Relaxed crystal structures

Rb4SiTe4 (P42/nmc), relaxed in r2SCAN+rVV10:
{"group": "P4_2/nmc", "origin": 2, "cell": {"a": 10.085, "c": 7.509}, "sites": [["Rb", "8g", 0.25, 0.0218, 0.5808], ["Si", "2a", 0.75, 0.25, 0.75], ["Te", "8g", 0.25, 0.5394, 0.0667]]}

Na4SiSe4 (Pnma), relaxed in r2SCAN+rVV10:
{"group": "Pnma", "cell": {"a": 14.129, "b": 9.091, "c": 7.121}, "sites": [["Na", "4a", 0, 0, 0], ["Na", "4c", 0.0477, 0.25, 0.5033], ["Na", "8d", 0.2342, 0.5518, 0.6397], ["Si", "4c", 0.3338, 0.25, 0.7251], ["Se", "4c", 0.1793, 0.25, 0.8239], ["Se", "4c", 0.3579, 0.25, 0.4087], ["Se", "8d", 0.0953, 0.5464, 0.3456]]}

Na4SiSe4 (Pnma), relaxed in r2SCAN:
{"group": "Pnma", "cell": {"a": 14.313, "b": 9.136, "c": 7.17}, "sites": [["Na", "4a", 0, 0, 0], ["Na", "4c", 0.0467, 0.25, 0.509], ["Na", "8d", 0.2334, 0.5515, 0.6396], ["Si", "4c", 0.3345, 0.25, 0.7233], ["Se", "4c", 0.1821, 0.25, 0.8208], ["Se", "4c", 0.3584, 0.25, 0.409], ["Se", "8d", 0.0959, 0.5467, 0.3432]]}

K4SiSe4 (P42/nmc), relaxed in r2SCAN+rVV10:
{"group": "P4_2/nmc", "origin": 2, "cell": {"a": 9.059, "c": 6.869}, "sites": [["K", "8g", 0.25, 0.0232, 0.589], ["Si", "2a", 0.75, 0.25, 0.75], ["Se", "8g", 0.25, 0.5397, 0.0659]]}

Li4SiS4 (Cmcm), relaxed in r2SCAN+rVV10:
{"group": "Cmcm", "cell": {"a": 9.334, "b": 9.087, "c": 7.583}, "sites": [["Li", "8e", 0.1662, 0, 0], ["Li", "8g", 0.155, 0.2698, 0.25], ["Si", "4c", 0, 0.6624, 0.25], ["S", "8f", 0, 0.2046, 0.5168], ["S", "8g", 0.1913, 0.5364, 0.25]]}

K4SiO4 (P21/c), relaxed in r2SCAN+rVV10:
{"group": "P2_1/c", "cell": {"a": 10.334, "b": 6.328, "c": 10.183, "beta": 112.84}, "sites": [["K", "4e", 0.071, 0.0811, 0.2079], ["K", "4e", 0.1555, 0.6151, 0.0717], ["K", "4e", 0.3757, 0.6769, 0.8915], ["K", "4e", 0.4187, 0.1841, 0.7883], ["Si", "4e", 0.2389, 0.1261, 0.9854], ["O", "4e", 0.0888, 0.2253, 0.9754], ["O", "4e", 0.2115, 0.5056, 0.3373], ["O", "4e", 0.3109, 0.5299, 0.6263], ["O", "4e", 0.348, 0.1741, 0.5011]]}

Na4SiO4 (P-1), relaxed in r2SCAN+rVV10:
{"group": "P-1", "cell": {"a": 5.53, "b": 5.543, "c": 8.35, "alpha": 71.83, "beta": 80.71, "gamma": 67.5}, "sites": [["Na", "2i", 0.2303, 0.483, 0.0621], ["Na", "2i", 0.2376, 0.5955, 0.6698], ["Na", "2i", 0.2563, 0.2355, 0.4804], ["Na", "2i", 0.2685, 0.0441, 0.8887], ["Si", "2i", 0.224, 0.843, 0.2518], ["O", "2i", 0.0408, 0.1508, 0.148], ["O", "2i", 0.0405, 0.6528, 0.3062], ["O", "2i", 0.3554, 0.8456, 0.413], ["O", "2i", 0.4644, 0.7087, 0.1244]]}
